Relaxed structures: P42/mnm TiO2(110) on P21 Te2O5(001)

4 cells of TiO2(110) on 3 of Te2O5(001), with [1-11] along [1-10]; the film is strained by +0.1% and −1.8% in the plane and +0.5% along its normal. The learned potential PET-MAD placed the film on the substrate, for up to three pairs of terminations. DFT then relaxed up to 6 Å on each side of the interface, with the rest of the substrate held and the rest of the film rigid, and the same atoms of each slab alone.

The interface (186 O, 36 Te and 48 Ti atoms), relaxed in r2SCAN+rVV10:
270
Lattice="4.6808 5.3706 0 -9.3615 5.3706 0 0 0 56" pbc="T T F"
O -7.599 6.211 6.53
O -2.918 6.211 6.53
O 1.762 6.211 6.53
Te 0.272 1.297 7.416
Te -4.409 6.667 7.416
Te 0.272 6.667 7.416
O -3.73 2.681 8.644
O 0.951 2.681 8.644
O -3.73 8.052 8.644
O -8.939 5.297 8.798
O -4.258 5.297 8.798
O 0.422 5.297 8.798
O -1.682 1.237 9.615
O -6.363 6.608 9.615
O -1.682 6.608 9.615
O -6.292 3.908 9.652
O -1.611 3.908 9.652
O 3.069 3.908 9.652
Te -2.852 2.623 10.328
Te 1.829 2.623 10.328
Te -2.852 7.994 10.328
Te -5.209 5.284 10.476
Te -0.529 5.284 10.476
Te 4.152 5.284 10.476
O -3.947 3.983 11.147
O 0.733 3.983 11.147
O -3.947 9.354 11.147
O 0.676 1.296 11.172
O -4.005 6.667 11.172
O 0.676 6.667 11.172
O -1.886 2.541 11.988
O -6.567 7.911 11.988
O -1.886 7.911 11.988
O -6.036 5.239 12.169
O -1.356 5.239 12.169
O 3.325 5.239 12.169
Te -7.012 6.62 13.349
Te -2.331 6.62 13.349
Te 2.35 6.62 13.349
O -0.688 1.565 14.185
O -5.369 6.936 14.185
O -0.688 6.936 14.185
O -3.029 2.97 14.282
O 1.652 2.97 14.282
O -3.029 8.341 14.282
Te -4.672 3.286 15.118
Te 0.009 3.286 15.118
Te -4.672 8.656 15.118
O -3.696 4.667 16.298
O 0.985 4.667 16.298
O -3.696 10.037 16.298
O 0.438 2.013 16.481
O -4.242 7.383 16.481
O 0.438 7.383 16.481
O -1.616 3.296 17.282
O -6.311 5.987 17.32
O -1.63 5.987 17.32
O 3.051 5.987 17.32
O -6.297 8.667 17.282
O -1.616 8.667 17.282
Te -7.526 4.66 17.951
Te -2.845 4.66 17.951
Te 1.836 4.66 17.951
Te -0.505 1.944 18.143
Te -5.186 7.314 18.143
Te -0.505 7.314 18.143
O -3.957 3.308 18.812
O 0.724 3.308 18.812
O -8.651 5.987 18.774
O -3.97 5.987 18.774
O 0.71 5.987 18.774
O -3.957 8.679 18.812
O -6.583 4.591 19.613
O -1.902 4.591 19.613
O 2.779 4.591 19.613
O -1.356 1.937 19.796
O -6.036 7.308 19.796
O -1.356 7.308 19.796
Te -2.331 3.318 20.976
Te 2.349 3.318 20.976
Te -2.331 8.689 20.976
O -5.369 3.634 21.812
O -0.688 3.634 21.812
O -5.369 9.004 21.812
O -7.709 5.039 21.909
O -3.029 5.039 21.909
O 1.652 5.039 21.909
Te -4.672 5.354 22.745
Te 0.009 5.354 22.745
Te -4.672 10.725 22.745
O 0.989 1.357 23.938
O -3.73 6.714 23.985
O 0.953 6.704 23.965
O -4.253 4.05 24.096
O 0.399 4.027 24.075
O -4.257 9.459 24.13
O -1.679 2.623 24.945
O -6.304 5.345 24.922
O -1.673 5.326 24.94
O -6.324 8.073 24.946
O 3.062 5.383 24.97
O -1.674 8.034 24.977
Te -7.508 6.73 25.597
Te 1.794 6.697 25.632
Te -0.567 3.941 25.721
Te -2.891 6.689 25.665
Te -5.199 3.983 25.758
Te -5.184 9.387 25.818
O 0.654 5.294 26.34
O -4.013 2.667 26.425
O 0.684 2.659 26.399
O -3.99 8.05 26.45
O -4.018 5.326 26.488
O -8.589 5.366 26.467
O -6.525 6.724 27.274
O -1.952 6.731 27.313
O -1.331 3.959 27.424
O 2.461 6.529 27.427
O -6.093 3.95 27.465
O 3.36 4.024 27.473
Te 1.684 4.983 28.387
Te -6.88 5.309 28.567
Te -1.706 5.462 28.796
O 0.06 6.125 28.813
O -5.286 5.566 29.563
O 2.553 5.652 29.895
O -0.753 4.217 30.531
O -1.885 6.787 30.487
O -3.027 9.553 30.546
O 0.49 1.433 30.558
Ti -4.899 5.487 31.436
Ti -0.11 2.812 31.582
O -5.358 3.62 31.637
O 1.702 3.643 31.632
O -3.139 4.689 31.644
O -4.322 7.359 31.585
Ti -2.512 8.17 31.625
Ti 2.265 5.561 31.724
O -1.936 2.077 31.776
Ti -8.371 5.516 31.817
O -6.554 6.34 31.822
O 0.5 6.366 31.773
O 3.967 4.619 31.876
Ti -3.648 2.859 32.035
Ti -1.257 5.503 31.951
Ti -5.999 8.181 32.057
O 0.445 1.504 33.093
O -0.695 4.163 33.099
O -1.918 6.855 33.085
O -3.036 9.463 33.091
O -3.652 2.833 33.815
O -4.811 5.488 33.803
O 2.211 5.511 33.801
O -5.994 8.176 33.832
Ti 0.467 1.48 35.022
Ti -5.362 6.739 35.035
Ti -3.07 9.514 34.996
O -1.295 2.308 35.077
O 1.027 3.335 35.082
Ti -0.728 4.14 35.076
Ti -4.234 4.163 35.146
O -2.455 4.978 35.08
O -7.174 6.014 35.061
O -0.147 6.027 35.07
Ti 1.644 6.772 35.071
Ti -1.886 6.854 35.074
O -3.634 7.662 35.081
O -1.313 8.688 35.088
O -4.802 10.35 35.063
Ti 2.807 4.144 35.181
O -3.645 2.814 36.359
O -4.815 5.5 36.359
O 2.206 5.5 36.359
O -5.985 8.185 36.359
O 0.454 1.473 37.06
O -0.716 4.159 37.06
O -1.886 6.844 37.06
O -3.057 9.529 37.06
O -1.907 1.992 38.338
Ti -3.643 2.815 38.34
Ti -0.132 2.816 38.34
O -5.379 3.64 38.341
O 1.642 3.64 38.341
O -3.078 4.677 38.338
O 3.943 4.677 38.338
Ti -8.323 5.501 38.34
Ti -4.813 5.5 38.34
Ti -1.302 5.501 38.34
Ti 2.208 5.5 38.34
O -6.549 6.325 38.341
O 0.472 6.325 38.341
O -4.248 7.362 38.338
Ti -5.983 8.186 38.34
Ti -2.472 8.186 38.34
O 0.451 1.472 39.62
O -0.719 4.157 39.62
O -1.89 6.842 39.62
O -3.06 9.528 39.62
O -3.642 2.816 40.321
O -4.812 5.501 40.321
O 2.209 5.501 40.321
O -5.982 8.187 40.321
Ti 0.453 1.472 41.601
O -1.283 2.297 41.602
O 1.018 3.334 41.599
Ti -4.227 4.158 41.601
Ti -0.718 4.158 41.601
Ti 2.794 4.158 41.601
O -2.454 4.982 41.602
O -7.173 6.02 41.599
O -0.152 6.02 41.599
Ti -5.398 6.843 41.601
Ti -1.888 6.843 41.601
Ti 1.624 6.843 41.601
O -3.624 7.668 41.602
O -1.322 8.705 41.599
Ti -3.058 9.528 41.601
O -4.794 10.353 41.602
O -3.645 2.814 42.88
O -4.815 5.5 42.88
O 2.206 5.5 42.88
O -5.985 8.185 42.88
O 0.454 1.473 43.581
O -0.716 4.159 43.581
O -1.886 6.844 43.581
O -3.057 9.529 43.581
Ti -0.115 2.823 44.763
Ti -8.307 5.508 44.763
Ti -1.286 5.508 44.763
Ti -2.456 8.194 44.763
O -1.88 2 44.882
O -5.403 3.631 44.882
O 1.618 3.631 44.882
O -3.05 4.685 44.882
O 3.971 4.686 44.882
O -6.574 6.316 44.882
O 0.447 6.316 44.882
O -4.22 7.371 44.882
Ti -3.629 2.817 44.998
Ti -4.799 5.502 44.998
Ti 2.222 5.502 44.998
Ti -5.969 8.188 44.998
O 0.45 1.472 46.127
O -0.72 4.158 46.127
O -1.89 6.843 46.127
O -3.06 9.528 46.127
O -3.644 2.814 46.852
O -4.814 5.499 46.852
O 2.207 5.499 46.852
O -5.984 8.184 46.852
Ti 0.453 1.471 47.923
Ti -0.717 4.157 47.923
Ti -1.888 6.842 47.923
Ti -3.058 9.527 47.923
O -1.24 2.317 48.26
O 0.972 3.31 48.261
Ti -4.229 4.16 48.337
Ti 2.792 4.16 48.337
O -2.41 5.003 48.26
O -7.22 5.995 48.261
O -0.198 5.995 48.261
Ti -5.399 6.845 48.337
Ti 1.622 6.845 48.337
O -3.58 7.688 48.26
O -1.369 8.681 48.261
O -4.75 10.373 48.26
O -3.645 2.815 49.411
O -4.815 5.501 49.411
O 2.206 5.501 49.411
O -5.985 8.186 49.411

The strained slab of P42/mnm TiO2(110) alone (96 O and 48 Ti atoms), relaxed in r2SCAN+rVV10:
144
Lattice="4.6808 5.3706 0 -9.3615 5.3706 0 0 0 32" pbc="T T F"
O 0.455 1.476 6.568
O -0.715 4.162 6.568
O -1.885 6.847 6.568
O -3.055 9.532 6.568
Ti -0.132 2.819 7.642
Ti -8.322 5.505 7.641
Ti -1.301 5.505 7.642
Ti -2.472 8.189 7.643
O -1.952 1.97 7.695
O -5.331 3.666 7.7
O 1.691 3.666 7.7
O -3.122 4.656 7.696
O 3.899 4.656 7.696
O -6.501 6.351 7.7
O 0.52 6.352 7.7
O -4.292 7.341 7.695
Ti -3.64 2.82 8.029
Ti -4.813 5.504 8.03
Ti 2.208 5.504 8.03
Ti -5.98 8.191 8.03
O 0.452 1.476 9.131
O -0.719 4.16 9.13
O -1.888 6.846 9.13
O -3.058 9.531 9.13
O -3.64 2.821 9.832
O -4.811 5.506 9.832
O 2.21 5.506 9.832
O -5.981 8.191 9.832
Ti 0.453 1.473 10.984
Ti -0.722 4.157 10.985
Ti -1.887 6.845 10.985
Ti -3.062 9.527 10.984
O -1.309 2.294 11.101
O 1.045 3.347 11.099
O -2.479 4.979 11.101
O -7.146 6.032 11.098
O -0.125 6.032 11.099
O -3.649 7.665 11.101
O -1.295 8.717 11.099
O -4.819 10.35 11.101
Ti -4.23 4.159 11.198
Ti 2.79 4.158 11.199
Ti -5.401 6.844 11.198
Ti 1.62 6.844 11.198
O -3.643 2.82 12.389
O -4.813 5.505 12.389
O 2.208 5.505 12.389
O -5.983 8.191 12.389
O 0.456 1.479 13.09
O -0.714 4.164 13.09
O -1.884 6.85 13.09
O -3.054 9.535 13.09
O -1.905 1.997 14.368
Ti -3.641 2.821 14.37
Ti -0.13 2.821 14.37
O -5.377 3.645 14.371
O 1.644 3.645 14.371
O -3.076 4.683 14.368
O 3.945 4.683 14.368
Ti -8.321 5.506 14.37
Ti -4.811 5.506 14.37
Ti -1.3 5.506 14.37
Ti 2.21 5.506 14.37
O -6.547 6.331 14.371
O 0.474 6.331 14.371
O -4.246 7.368 14.368
Ti -5.981 8.191 14.37
Ti -2.47 8.192 14.37
O 0.453 1.477 15.649
O -0.717 4.163 15.649
O -1.887 6.848 15.649
O -3.058 9.533 15.649
O -3.639 2.822 16.351
O -4.81 5.507 16.351
O 2.211 5.507 16.351
O -5.98 8.192 16.351
Ti 0.455 1.478 17.631
O -1.281 2.303 17.632
O 1.02 3.34 17.629
Ti -4.225 4.164 17.631
Ti -0.715 4.163 17.631
Ti 2.796 4.164 17.631
O -2.451 4.988 17.632
O -7.171 6.025 17.629
O -0.15 6.025 17.629
Ti -5.396 6.849 17.631
Ti -1.886 6.849 17.631
Ti 1.626 6.849 17.631
O -3.622 7.673 17.632
O -1.32 8.711 17.629
Ti -3.056 9.534 17.631
O -4.792 10.359 17.632
O -3.643 2.82 18.91
O -4.813 5.505 18.91
O 2.208 5.505 18.91
O -5.983 8.191 18.91
O 0.456 1.479 19.611
O -0.714 4.164 19.611
O -1.884 6.85 19.611
O -3.054 9.535 19.611
Ti -0.113 2.829 20.793
Ti -8.305 5.514 20.793
Ti -1.284 5.514 20.793
Ti -2.454 8.2 20.793
O -1.878 2.006 20.912
O -5.401 3.637 20.912
O 1.62 3.637 20.912
O -3.048 4.691 20.912
O 3.973 4.691 20.912
O -6.572 6.322 20.912
O 0.449 6.322 20.912
O -4.218 7.377 20.912
Ti -3.627 2.823 21.028
Ti -4.797 5.508 21.028
Ti 2.224 5.508 21.028
Ti -5.967 8.193 21.028
O 0.452 1.478 22.157
O -0.718 4.163 22.157
O -1.888 6.849 22.157
O -3.058 9.534 22.157
O -3.642 2.819 22.882
O -4.812 5.505 22.882
O 2.209 5.505 22.882
O -5.982 8.19 22.882
Ti 0.455 1.477 23.953
Ti -0.715 4.162 23.953
Ti -1.886 6.848 23.953
Ti -3.056 9.533 23.953
O -1.238 2.323 24.29
O 0.974 3.316 24.291
O -2.408 5.008 24.29
O -7.217 6.001 24.291
O -0.196 6.001 24.291
O -3.578 7.694 24.29
O -1.366 8.686 24.291
O -4.748 10.379 24.29
Ti -4.227 4.165 24.367
Ti 2.794 4.165 24.367
Ti -5.397 6.851 24.367
Ti 1.624 6.851 24.367
O -3.643 2.821 25.441
O -4.813 5.506 25.441
O 2.208 5.506 25.441
O -5.983 8.192 25.441
